Relaxed structures: amorphous As16Se48Te36

A learned potential made each cell by melting and quenching, and DFT then relaxed it at 0 K.

A cell of the glass, with its volume free (As16Se48Te36), relaxed in r2SCAN+rVV10:
100
Lattice="14.7305 0 0 0 14.7305 0 0 0 14.7305" pbc="T T T"
Te 12.793 12.613 0.137
Te 3.833 13.465 0.097
Te 2.314 10.387 0.466
Se 5.407 0.765 0.566
Te 10.2 0.808 0.712
As 10.63 7.432 0.748
Se 12.545 1.686 1.031
Se 1.77 14.418 1.529
Te 7.496 4.957 1.612
As 2.627 3.768 2.178
Se 12.896 5.479 2.198
Te 6.422 10.059 2.22
Se 0.429 10.222 2.25
Se 10.15 9.127 2.421
As 10.944 4.182 2.684
Se 1.52 5.907 2.667
Se 0.597 2.596 2.76
Te 13.887 12.409 2.87
Se 4.352 11.372 2.964
Te 5.837 7.482 3.108
Se 6.745 14.125 3.157
Se 6.004 3.834 3.384
As 12.211 8.879 3.711
Se 2.594 13.884 3.698
Te 4.649 0.691 3.784
As 9.476 1.461 3.783
As 14.517 4.654 3.822
Se 9.723 5.67 4.172
Se 11.62 2.528 4.338
Se 10.025 13.934 4.401
Te 2.045 8.395 4.473
Se 12.327 11.159 4.523
Se 7.082 7.447 5.309
Se 8.089 10.937 5.274
As 4.621 10.812 5.352
As 7.253 4.065 5.466
Te 7.644 13.428 5.612
Te 2.907 2.738 5.654
Se 3.474 6.624 5.84
Se 8.195 1.865 5.891
As 11.431 5.991 5.877
Se 11.359 8.442 5.939
Se 2.283 10.477 5.921
Se 12.958 14.42 6.04
Se 4.773 13.03 6.28
Se 0.253 0.873 6.38
Te 1.265 4.708 6.942
Te 5.088 3.747 7.034
Te 5.251 7.958 7.124
Te 13.78 3.013 7.199
Se 9.896 5.725 7.725
Te 8.087 9.863 7.749
Te 13.105 12.503 7.828
Te 14.61 8.478 7.994
Se 1.655 12.624 8.316
Se 13.836 6.12 8.417
Te 8.777 2.757 8.732
Te 4.168 12.272 8.96
Te 2.478 8.514 9.227
Se 7.331 11.707 9.228
Se 7.388 0.659 9.278
Te 4.868 1.44 9.443
Te 11.232 7.188 9.51
Se 1.555 1.442 9.615
Se 13.394 13.942 9.869
Te 13.34 9.759 10.149
As 1.085 13.863 10.275
Te 5.935 4.442 10.546
Se 9.141 8.28 10.54
Te 9.77 11.858 10.678
Se 0.041 3.924 11.077
Se 8.952 3.726 11.165
As 11.394 3.809 11.177
Te 4.83 9.42 11.217
Se 3.588 4.845 11.478
Se 3.495 11.55 11.491
Se 4.377 0.249 11.701
As 1.729 2.208 11.929
Te 1.992 7.688 11.887
Se 11.704 1.567 12.071
Se 6.388 6.614 12.076
Te 8.692 13.922 12.143
Se 12.098 11.687 12.218
As 8.777 6.701 12.337
Te 14.047 5.941 12.464
Te 0.675 9.969 12.775
Te 6.203 1.602 12.967
Se 0.341 0.57 13.119
Se 11.744 4.905 13.285
Se 6.035 11.868 13.441
As 13.42 2.349 13.537
As 4.322 4.836 13.869
Te 5.172 9.285 14.12
As 11.243 10.589 14.222
Se 8.625 8.186 14.304
Se 12.505 8.521 14.348
Se 2.297 3.637 14.527
Te 8.236 12.603 14.526
Te 8.564 2.969 14.645
Se 3.558 6.956 14.7

A cell of the glass, with its volume free (As16Se48Te36), relaxed in r2SCAN+rVV10:
100
Lattice="14.7689 0 0 0 14.7689 0 0 0 14.7689" pbc="T T T"
Te 6.011 7.693 0.086
Te 1.212 7.785 0.367
Se 4.786 9.934 0.481
Te 13.103 11.088 0.744
Se 9.751 8.986 0.773
Te 2.338 0.923 0.989
Se 4.856 1.868 1.039
Te 6.876 4.129 0.99
Te 3.3 5.711 1.14
Te 0.636 13.166 1.141
As 13.814 1.455 1.591
Se 11.368 1.484 1.689
Se 9.595 6.719 1.706
Te 12.788 5.364 1.928
As 6.377 11.061 1.948
Se 5.016 13.029 2.04
Se 14.181 7.514 2.235
Se 10.167 12.769 2.312
Te 14.754 3.616 2.81
Se 2.537 10.287 2.821
As 7.947 1.235 2.955
Se 8.353 3.63 3.032
As 4.602 2.5 3.425
As 7.264 8.197 3.379
As 3.058 12.588 3.382
As 11.33 14.592 3.44
Se 5.628 6.426 3.633
Se 2.523 1.4 3.825
Te 10.637 6.715 3.989
Se 0.57 10.328 4.115
Se 6.055 10.157 4.194
Te 9.526 11.109 4.175
Te 1.64 6.264 4.286
Se 6.13 0.897 4.497
Se 9.572 0.829 4.721
Se 11.843 10.443 5.098
Se 13.477 1.683 5.297
Se 8.63 7.975 5.326
Se 3.236 5.021 5.872
Te 4.001 12.093 5.862
As 5.362 6.243 6.027
As 1.607 9.151 5.997
Se 0.083 7.289 6.062
Se 6.505 4.124 6.194
Te 0.385 12.976 6.205
Se 3.704 14.596 6.444
Te 0.718 2.708 6.475
Se 10.437 3.873 6.515
Te 8.575 13.176 6.621
Te 12.867 14.42 6.822
Se 11.11 9.929 7.265
Se 9.312 5.496 7.875
Te 7.108 11.274 7.961
Se 0.897 10.15 8.111
Te 10.683 1.952 8.156
Te 8.194 0.798 8.358
As 5.109 14.574 8.439
As 6.229 3.547 8.532
Te 1.451 14.354 8.468
Se 14.223 3.339 8.628
Se 12.643 6.932 8.635
Se 12.253 11.482 8.637
Se 4.288 2.071 8.742
As 2.366 8.386 8.91
As 14.613 5.677 9.139
Te 4.576 5.451 9.359
Se 4.482 9.455 9.511
As 10.983 5.46 9.597
Te 7.698 7.728 9.719
Se 8.666 10.19 9.751
Se 3.499 13.39 9.796
Te 10.385 12.81 9.867
Se 14.631 13.197 10.223
Te 13.301 0.574 10.753
Se 6.528 13.285 10.886
Se 1.246 8.271 11.019
Se 9.735 6.945 11.06
Se 14.214 4.751 11.391
Se 6.099 5.607 11.396
Se 10.73 2.512 11.842
Se 4.276 10.059 11.756
Te 2.974 2.947 12.05
As 9.647 0.501 12.24
Se 12.665 8.591 12.22
Te 11.125 11.681 12.319
Te 3.281 7.749 12.503
Te 5.73 3.286 12.593
Te 12.603 6.176 12.843
Te 2.591 0.094 13.018
Te 5.695 13.02 13.165
As 13.881 14.732 13.218
Te 14.546 10.063 13.42
Te 8.87 3.758 13.678
Te 1.783 4.973 13.657
Se 8.25 8.575 13.8
Te 11.36 13.902 13.946
Se 8.195 1.214 14.046
Se 2.051 12.235 14.048
Se 13.836 2.193 14.085
Se 7.679 13.228 14.606

A cell of the glass, with its volume free (As16Se48Te36), relaxed in r2SCAN+rVV10:
100
Lattice="14.7673 0 0 0 14.7673 0 0 0 14.7673" pbc="T T T"
As 2.942 8.442 0.005
Se 1.025 1.74 0.053
Se 12.409 3.837 0.32
As 11.531 8.579 0.344
Se 9.011 3.501 0.57
Se 13.689 7.369 0.693
As 3.861 1.202 1.019
Se 4.8 9.26 1.286
Se 6.26 0.818 1.533
Se 10.02 7.402 1.767
Te 6.794 3.287 1.942
Se 9.766 14.535 2.12
Se 0.987 13.758 2.384
Se 4.004 6.047 2.494
Te 11.085 11.97 2.638
Te 12.537 4.909 2.66
Te 6.067 12.487 2.694
Te 13.749 0.674 2.837
Te 7.764 10.271 2.81
Te 3.318 10.787 2.764
Se 3.498 3.763 2.861
Te 0.724 4.252 3.132
Se 1.315 9.168 3.164
Se 12.726 9.837 3.187
Te 2.952 0.275 3.388
Te 6.168 6.561 3.744
Te 11.505 2.699 3.978
Te 11.276 7.962 4.076
As 8.801 14.67 4.187
Te 12.725 13.525 4.507
Te 8.318 2.666 4.59
Te 9.379 11.158 4.913
Se 5.774 12.967 5.247
Se 5.807 2.307 5.309
Se 1.55 8.878 5.472
As 0.201 3.254 5.591
As 5.417 10.663 5.763
Se 1.899 12.984 5.842
Se 10.748 14.742 5.794
Se 5.682 5.813 6.104
Se 2.503 3.812 6.191
Se 10.021 5.398 6.191
Te 0.43 10.981 6.462
Se 13.75 5.081 6.629
Te 12.592 8.988 6.886
Se 7.601 10.175 6.879
As 11.67 3.806 7.025
Se 9.061 1.845 7.12
Te 4.364 7.74 7.249
Se 11.286 11.113 7.322
Te 6.531 1.86 7.791
As 9.57 7.042 7.883
Se 4.253 10.987 7.914
Te 3.461 13.377 7.865
Te 3.018 2.837 8.457
Te 7.874 12.244 8.498
As 13.841 13.241 8.467
Se 11.828 7.328 8.701
Se 14.469 0.802 8.779
Te 1.627 6.668 8.881
Se 5.74 8.032 9.404
Te 11.341 13.245 9.371
Se 11.557 4.254 9.469
As 13.938 3.958 9.663
Te 6.373 5.583 9.771
Se 3.231 5.016 9.947
Se 8.921 5.932 9.937
Te 1.041 9.941 9.918
Se 10.95 0.986 10.058
Se 0.531 12.457 10.224
Te 7.814 0.313 10.288
Se 14.546 6.124 10.59
Te 8.017 10.76 10.776
Te 5.167 0.005 11.142
As 14.335 0.586 11.173
Se 5.009 2.641 11.166
Te 11.668 9.461 11.217
Se 1.964 0.523 11.61
Se 13.691 2.833 11.833
Te 5.628 11.311 12.056
As 10.755 1.628 12.423
Te 0.329 9.287 12.49
As 10.35 12.79 12.626
Se 8.363 1.164 12.682
Se 4.183 7.5 12.918
Te 10.447 7.581 12.93
Se 12.248 11.326 12.866
As 1.782 3.26 13.049
Te 7.913 4.257 13.155
Se 6.437 8.094 13.251
Te 4.421 3.454 13.522
Se 11.644 14.566 13.704
As 1.423 14.346 13.809
As 13.645 5.577 13.853
Se 2.055 10.53 13.916
Te 6.888 12.813 14.116
Se 9.099 11.628 14.385
Se 1.216 5.195 14.455
Se 7.344 6.425 14.596
Se 3.657 13.833 14.585

A cell of the glass, with its volume free (As16Se48Te36), relaxed in r2SCAN+rVV10:
100
Lattice="14.8079 0 0 0 14.8079 0 0 0 14.8079" pbc="T T T"
Se 14.198 2.774 0.282
Se 8.964 14.664 0.296
Se 5.436 3.126 0.638
As 1.655 2.292 0.733
Se 10.734 3.169 0.682
Se 9.808 6.852 0.714
Se 0.661 8.279 0.796
Se 12.446 9.57 0.77
Se 8.999 10.512 1.221
Te 7.44 4.537 1.323
Te 12.835 0.091 1.396
As 8.053 8.291 1.555
Se 4.921 10.156 1.675
Se 2.213 4.547 1.786
As 14.566 5.001 2.214
Te 3.947 12.486 2.188
Se 4.878 7.133 2.415
Te 11.272 12.758 2.361
Te 4.737 1.518 2.502
Te 11.625 6.763 2.534
Te 0.643 11.909 2.558
As 10.645 2.419 2.966
Se 8.275 1.878 3.238
Se 13.941 2.897 3.222
Se 0.95 14.392 3.209
Se 13.187 11.759 3.792
Te 6.49 5.761 3.873
As 4.733 9.022 3.911
Te 3.525 3.531 4.043
As 8.546 7.94 4.001
Te 10.391 4.842 4.079
As 1.69 7.719 4.22
Se 14.626 6.238 4.395
Se 6.976 9.626 4.705
Se 10.571 9.669 4.658
Se 3.494 12.154 4.691
Se 8.553 13.238 4.85
Se 8.814 0.793 5.27
Te 14.558 14.273 5.524
Se 13.462 3.225 5.566
Se 2.846 6.21 5.759
Se 0.63 9.21 5.855
Te 4.617 14.085 5.915
Se 4.997 7.094 6.073
Se 5.203 2.695 6.244
As 9.513 10.728 6.426
As 0.811 3.256 6.551
Te 7.988 3.862 6.558
Se 1.466 0.871 6.759
Se 2.552 10.115 6.842
Te 6.887 12.855 6.773
Se 10.7 6.958 6.994
Se 11.508 11.579 7.406
Te 10.261 4.601 8.071
Te 8.877 8.293 8.098
Te 4.296 4.012 8.166
Se 10.274 0.021 8.28
Se 14.318 4.024 8.505
Se 13.485 14.084 8.667
Te 13.567 9.156 8.906
Se 2.232 7.205 9.162
As 2.393 9.622 9.217
Te 8.753 2.043 9.426
Se 4.728 10.213 9.418
As 10.743 12.769 9.412
Te 0.982 13.498 9.447
Se 5.346 0.149 9.507
Te 7.189 4.588 9.46
Te 3.366 1.867 9.762
Te 8.36 11.601 9.887
Te 12.54 1.221 10.251
Te 0.936 3.784 10.565
Te 0.137 7.443 10.604
Te 9.739 9.317 10.592
Se 12.931 10.686 10.844
Se 4.451 11.887 11.08
Te 12.008 5.907 11.522
Te 0.344 11.77 11.576
Te 6.496 0.715 11.713
Se 14.472 1.706 11.709
Se 5.861 4.218 11.729
Se 9.776 2.543 11.909
Te 4.815 6.532 11.865
Te 9.453 5.027 12.228
As 2.72 0.555 12.533
Se 2.935 9.176 12.555
Se 6.723 9.694 12.695
Te 8.837 13.357 12.861
As 4.613 10.779 13.27
Se 10.965 11.928 13.265
Se 4.818 14.366 13.293
Se 2.708 2.819 13.385
Se 6.42 7.592 13.637
Se 13.168 6.063 13.808
Te 13.819 13.392 13.801
As 13.773 8.442 13.906
Te 2.519 7.207 14.144
As 10.398 9.75 14.261
As 10.978 1.019 14.462
Te 1.645 13.87 14.489

A cell of the glass, with its volume free (As16Se48Te36), relaxed in r2SCAN+rVV10:
100
Lattice="14.6824 0 0 0 14.6824 0 0 0 14.6824" pbc="T T T"
Te 14.045 0.143 0.038
Se 12.83 4.794 0.112
Te 3.626 4.936 0.225
Se 14.289 10.738 0.269
Te 2.309 1.475 0.808
Se 10.943 9.685 0.799
Te 9.14 5.199 0.94
As 12.201 2.598 1.018
Se 10.622 13.621 1.281
Te 0.106 5.634 1.466
Te 5.078 2.43 1.613
Te 7.855 7.445 1.935
Se 2.395 10.934 2.192
Se 7.949 11.264 2.177
As 10.353 11.522 2.295
Se 4.657 5.841 2.364
As 3.337 7.853 2.599
Te 13.726 7.961 2.559
As 2.787 14.311 2.888
As 9.024 2.025 3.035
Se 7.77 4.043 3.049
Se 6.104 0.374 3.123
As 4.619 11.165 3.075
Se 0.526 13.616 3.198
Se 11.33 2.847 3.275
Se 14.608 2.688 3.385
Te 11.859 6.552 4.088
Se 4.884 8.969 4.086
Se 2.819 1.602 4.337
Se 9.944 8.142 4.305
Te 1.696 6.9 4.522
Se 7.654 10.838 4.486
Se 12.139 14.583 4.511
Se 13.363 10.596 4.568
As 14.486 0.65 4.735
Se 4.131 12.529 5.017
Te 5.265 1.369 5.28
Se 9.071 1.639 5.514
Se 5.566 5.856 5.512
Te 8.164 13.208 5.492
Te 14.672 4.089 5.559
Te 3.108 4.826 5.708
Te 12.519 12.636 6.078
Se 14.285 9.351 6.26
Se 10.449 9.422 6.406
Te 2.553 11.106 6.485
As 10.403 4.903 6.633
Se 8.404 3.531 6.698
Te 1.084 13.316 7.214
As 5.13 7.237 7.386
Se 7.242 8.399 7.395
Se 9.653 12.643 7.415
Te 12.236 8.094 7.46
Te 6.088 10.716 7.675
Se 12.071 3.702 7.948
Se 14.668 1.431 8.32
Se 0.266 6.107 8.315
Se 4.77 3.655 8.538
Se 9.644 6.16 8.539
Te 5.35 13.956 8.515
Te 2.496 0.511 8.807
Se 5.85 5.612 9.148
Se 2.117 7.325 9.084
Te 12.85 14.63 9.329
Te 7.889 11.973 9.407
Se 12.31 10.734 9.668
Te 0.121 10.845 9.833
As 10.71 4.353 9.893
Se 2.792 3.651 9.952
As 14.22 4.685 10.231
Se 8.954 9.749 10.192
Te 7.087 1.819 10.408
Se 9.028 0.216 10.74
As 3.027 5.867 10.811
Se 4.86 9.078 10.854
Se 12.264 5.757 11.121
Te 3.304 11.077 11.073
Te 5.149 13.135 11.177
Te 11.892 1.551 11.446
Se 8.11 3.895 11.544
Se 0.436 8.858 11.551
Te 11.508 12.493 11.555
Se 0.949 5.513 12.011
As 9.946 10.472 12.27
Te 14.401 1.878 12.605
Se 6.693 7.056 12.694
As 4.51 7.945 13.024
Te 3.302 0.182 13.134
Te 13.246 9.122 13.219
Se 8.195 11.83 13.288
Te 9.404 14.064 13.523
Te 6.562 4.511 13.569
Se 10.039 6.856 13.585
Te 0.654 12.606 13.553
Se 10.29 2.589 14.338
Se 6.526 1.746 14.4
As 8.901 8.722 14.51
As 3.184 10.976 14.543
Te 4.819 13.082 14.608
Se 5.223 9.581 14.674

A cell of the glass, with its volume free (As16Se48Te36), relaxed in r2SCAN+rVV10:
100
Lattice="14.7422 0 0 0 14.7422 0 0 0 14.7422" pbc="T T T"
As 7.218 14.399 0.017
Se 14.379 2.237 0.208
As 5.087 4.446 0.317
As 2.871 13.116 0.307
Se 7.006 12.076 0.435
Se 7.045 3.043 0.81
Te 11.797 3.968 0.771
Te 12.21 8.641 0.838
Se 5.67 8.303 0.894
Se 13.293 10.933 1.163
Se 4.3 0.046 1.437
Se 0.605 13.457 1.387
Te 9.983 5.83 1.923
Se 0.745 7.75 1.863
As 1.886 1.331 2.424
Se 14.288 2.143 2.596
Te 8.774 9.286 2.735
Se 3.757 11.473 2.823
Te 10.494 1.202 2.9
Te 8.246 3.727 2.907
Se 3.164 3.302 3.091
Se 2.379 6.836 3.247
Te 7.368 13.631 3.218
Te 12.657 14.262 3.229
As 5.052 8.42 3.287
Te 11.368 11.795 3.275
As 1.214 4.68 3.408
Se 6.156 6.319 3.522
Te 13.757 8.828 3.511
As 4.677 13.627 3.542
Se 6.742 9.994 4.141
Se 1.732 14.649 4.447
Se 6.781 1.127 4.484
Te 2.163 10.881 4.789
Se 13.424 6.687 4.913
Te 10.296 8.579 4.906
Se 9.699 12.519 5.314
Se 10.232 2.01 5.412
Te 8.696 6.222 5.581
Se 1.121 4.357 5.844
Te 4.856 5.082 5.919
Te 12.497 2.934 6.053
As 0.667 6.717 6.258
Te 2.691 1.023 6.518
Te 4.151 8.084 6.628
Se 13.745 0.816 6.729
Se 3.699 10.738 6.793
Se 7.04 4.334 6.925
Te 6.852 8.449 6.874
Te 6.672 0.885 7.018
Se 0.396 12.522 7.145
Se 4.589 14.161 7.147
Te 11.489 12.466 7.183
Te 10.665 6.09 7.516
Te 0.272 10.069 7.738
Se 7.863 11.541 7.67
Te 12.196 9.76 7.773
Se 3.368 4.285 8.098
Se 14.28 6.665 8.411
Te 9.941 3.444 8.715
As 9.463 12.902 8.908
As 13.697 0.786 9.156
Se 6.974 7.216 9.164
Se 14.269 13.19 9.337
Se 6.259 11.5 9.392
Se 1.075 1.863 9.647
As 5.087 4.308 9.761
Te 9.056 8.63 9.822
Te 1.815 6.639 9.851
Se 9.972 0.991 10.037
Se 4.855 1.956 10.303
Te 12.637 3.769 10.453
As 10.334 11.254 10.606
Te 8.344 4.488 10.767
As 7.148 9.985 11.107
Se 3.021 11.273 11.141
Se 3.81 5.389 11.555
Se 14.537 9.472 11.746
Te 0.263 2.965 11.832
As 11.166 1.888 11.85
Te 11.753 6.21 11.9
Te 12.134 12.768 11.853
Se 0.85 7.427 12.128
Se 8.61 11.564 12.256
As 6.056 2.146 12.379
Se 6.454 14.508 12.403
Se 1.104 11.27 12.534
Se 9.546 3.366 12.777
Te 5.951 5.941 12.968
Te 4.851 11.672 13.049
Se 11.155 8.864 13.118
Se 2.124 14.556 13.219
Se 4.124 2.612 13.875
Te 8.702 8.748 13.92
Se 13.075 5.592 13.993
As 14.633 14.593 14.139
Se 8.696 6.252 14.327
Te 3.787 9.38 14.341
Te 11.159 12.821 14.425
Se 9.659 0.162 14.493
